Relaxed surfaces of ScGaO3 (P63cm)

Miller indices refer to the conventional cell with roughly a = 5.7 Å, c = 11.5 Å. A slab's termination, or an adsorbate's site, needn't be the most stable one. Unless it was free, the lattice is the bulk crystal's, which may come from another functional.

A (11-20) slab (36 Ga, 108 O and 36 Sc atoms), relaxed in r2SCAN with the first 60 atoms held:
180
Lattice="9.9061 0 0 0 11.5074 0 0 0 31.4172" pbc="T T F"
O 0 1.215 13.169
O 3.165 5.037 13.246
O 6.742 5.037 13.246
Ga 0 3.139 13.329
Ga 3.299 3.139 13.324
Ga 6.607 3.139 13.324
O 3.437 1.215 13.404
O 6.469 1.215 13.404
O 0 5.037 13.484
Sc 1.651 0.441 14.279
Sc 8.255 0.441 14.279
O 1.651 2.895 14.279
O 8.255 2.895 14.279
O 4.953 3.435 14.279
Sc 4.953 5.75 14.279
Sc 1.651 6.194 14.279
Sc 8.255 6.194 14.279
O 1.651 8.649 14.279
O 8.255 8.649 14.279
O 4.953 9.188 14.279
Sc 4.953 11.503 14.279
O 0 10.79 15.073
O 3.437 6.969 15.154
O 6.469 6.969 15.154
Ga 0 8.892 15.229
Ga 3.299 8.892 15.234
Ga 6.607 8.892 15.234
O 3.165 10.79 15.311
O 6.742 10.79 15.311
O 0 6.969 15.388
O 4.953 1.215 16.029
O 1.789 5.037 16.106
O 8.118 5.037 16.106
Ga 1.654 3.139 16.183
Ga 4.953 3.139 16.189
Ga 8.252 3.139 16.183
O 1.516 1.215 16.263
O 8.39 1.215 16.263
O 4.953 5.037 16.344
Sc 3.302 0.441 17.138
Sc 6.604 0.441 17.138
O 3.302 2.895 17.138
O 6.604 2.895 17.138
O 0 3.435 17.138
Sc 0 5.75 17.138
Sc 3.302 6.194 17.138
Sc 6.604 6.194 17.138
O 3.302 8.649 17.138
O 6.604 8.649 17.138
O 0 9.188 17.138
Sc 0 11.503 17.138
O 4.953 10.79 17.933
O 1.516 6.969 18.014
O 8.39 6.969 18.014
Ga 1.654 8.892 18.093
Ga 4.953 8.892 18.088
Ga 8.252 8.892 18.093
O 4.953 6.969 18.248
O 1.789 10.79 18.171
O 8.118 10.79 18.171
O 0 1.406 7.434
O 3.403 1.291 7.616
O 6.503 1.291 7.616
O 3.194 4.926 7.569
O 6.712 4.926 7.569
O 0 5.034 7.704
Ga 3.301 3.114 7.79
Ga 6.606 3.114 7.79
Ga 0 3.227 7.78
O 1.652 8.449 8.543
O 8.254 8.449 8.543
Sc 4.953 0.07 8.595
Sc 1.618 0.619 8.614
Sc 8.288 0.619 8.614
Sc 1.686 6.163 8.615
Sc 8.22 6.163 8.615
O 4.953 9.383 8.589
O 1.645 2.909 8.71
O 8.261 2.909 8.71
O 4.953 3.374 8.721
Sc 4.953 5.597 8.663
O 0 10.844 9.225
Ga 0 8.874 9.319
Ga 3.292 8.904 9.343
Ga 6.614 8.904 9.343
O 3.517 6.911 9.38
O 6.389 6.911 9.38
O 3.068 10.869 9.501
O 6.838 10.869 9.501
O 0 6.85 9.653
O 4.953 1.168 10.336
O 1.824 5.064 10.416
O 8.082 5.064 10.416
O 1.49 1.227 10.59
O 8.416 1.227 10.59
Ga 4.953 3.114 10.578
Ga 1.659 3.169 10.563
Ga 8.247 3.169 10.563
O 4.953 5.022 10.688
O 3.3 8.659 11.333
O 6.606 8.659 11.333
O 0 9.192 11.318
Sc 3.283 0.379 11.418
Sc 6.623 0.379 11.418
O 3.301 2.872 11.444
O 6.605 2.872 11.444
O 0 3.473 11.439
Sc 0 5.79 11.419
Sc 3.313 6.259 11.413
Sc 6.593 6.259 11.413
Sc 0 11.456 11.404
O 4.953 10.783 12.206
O 1.518 6.981 12.294
O 8.388 6.981 12.294
Ga 1.649 8.885 12.32
Ga 4.953 8.897 12.315
Ga 8.257 8.885 12.32
O 1.781 10.776 12.446
O 8.125 10.776 12.446
O 4.953 6.993 12.532
O 0 1.239 18.885
O 3.172 5.023 18.971
O 6.734 5.023 18.971
O 3.435 1.227 19.123
O 6.471 1.227 19.123
Ga 0 3.143 19.102
Ga 3.304 3.132 19.098
Ga 6.602 3.132 19.098
O 0 5.029 19.211
Sc 4.953 0.036 19.998
Sc 1.64 0.505 20.004
Sc 8.266 0.505 20.004
Sc 4.953 5.702 20.014
Sc 1.67 6.133 19.999
Sc 8.236 6.133 19.999
O 1.652 8.625 19.974
O 8.254 8.625 19.974
O 4.953 9.226 19.978
O 1.653 2.906 20.084
O 8.253 2.906 20.084
O 4.953 3.438 20.099
O 0 10.775 20.729
O 3.463 6.98 20.827
O 6.443 6.98 20.827
Ga 0 8.867 20.84
Ga 3.294 8.922 20.854
Ga 6.612 8.922 20.854
O 3.129 10.817 21.001
O 6.777 10.817 21.001
O 0 6.922 21.082
O 4.953 1.096 21.764
O 1.885 5.116 21.916
O 8.021 5.116 21.916
O 1.436 1.157 22.037
O 8.47 1.157 22.037
Ga 4.953 3.12 22.098
Ga 1.661 3.151 22.074
Ga 8.245 3.151 22.074
O 4.953 5.09 22.192
O 3.308 8.663 22.708
O 6.598 8.663 22.708
O 0 9.127 22.696
Sc 3.267 0.409 22.802
Sc 6.639 0.409 22.802
O 0 3.629 22.828
Sc 0 5.823 22.823
Sc 3.335 6.373 22.804
Sc 6.571 6.373 22.804
Sc 0 11.351 22.754
O 3.301 2.695 22.874
O 6.605 2.695 22.874
Ga 1.653 8.867 23.627
Ga 8.254 8.867 23.627
Ga 4.953 8.98 23.637
O 4.953 10.788 23.713
O 1.55 7.045 23.802
O 8.356 7.045 23.802
O 1.759 10.679 23.848
O 8.147 10.679 23.848
O 4.953 7.159 23.984
